Relaxed surfaces of Rh3CuSn2 (C2/m)

Miller indices refer to the conventional cell with roughly a = 8.1 Å, b = 4.2 Å, c = 5.5 Å, beta = 98.0°. A slab's termination, or an adsorbate's site, needn't be the most stable one. Unless it was free, the lattice is the bulk crystal's, which may come from another functional.

A (310) slab with C added as an adsorbate (1 C, 4 Cu, 12 Rh and 8 Sn atoms), relaxed in RPBE with the first 12 atoms held:
25
Lattice="5.5584 0 0 0.5523 7.6134 0 0 0 21.373" pbc="T T F"
Sn 4.462 1.296 5.825
Sn 1.402 6.165 5.832
Cu 2.931 3.73 5.999
Rh 1.716 1.109 6.15
Rh 4.15 6.354 6.147
Rh 5.712 3.729 6.244
Sn 1.124 2.418 8.347
Rh 3.812 2.46 8.268
Rh 2.038 4.987 8.271
Sn 4.722 5.027 8.341
Cu 3.201 7.53 8.324
Rh 5.981 7.529 8.301
Sn 4.283 1.158 10.506
Sn 1.287 6.128 10.53
Cu 2.753 3.616 10.572
Rh 5.568 3.644 10.587
Rh 3.988 6.22 10.619
Rh 1.525 1.056 10.678
Rh 3.428 2.178 12.763
Rh 1.581 4.734 12.898
Sn 4.303 4.687 12.857
Rh 5.666 7.144 12.88
Cu 2.916 7.281 13.009
Sn 0.699 2.099 13.132
C 1.41 6.311 13.878

A (310) slab (4 Cu, 12 Rh and 8 Sn atoms), relaxed in RPBE with the first 12 atoms held:
24
Lattice="5.5584 0 0 0.5523 7.6134 0 0 0 21.373" pbc="T T F"
Sn 4.462 1.296 5.825
Sn 1.402 6.165 5.832
Cu 2.931 3.73 5.999
Rh 1.716 1.109 6.15
Rh 4.15 6.354 6.147
Rh 5.712 3.729 6.244
Sn 1.124 2.418 8.347
Rh 3.812 2.46 8.268
Rh 2.038 4.987 8.271
Sn 4.722 5.027 8.341
Cu 3.201 7.53 8.324
Rh 5.981 7.529 8.301
Sn 4.438 1.214 10.527
Cu 2.916 3.717 10.547
Sn 1.394 6.221 10.53
Rh 1.75 1.173 10.61
Rh 5.694 3.717 10.567
Rh 4.08 6.259 10.605
Rh 5.966 7.522 12.63
Rh 3.847 2.529 12.72
Rh 1.969 4.898 12.721
Cu 3.191 7.522 12.872
Sn 4.719 5.085 13.047
Sn 1.102 2.341 13.052
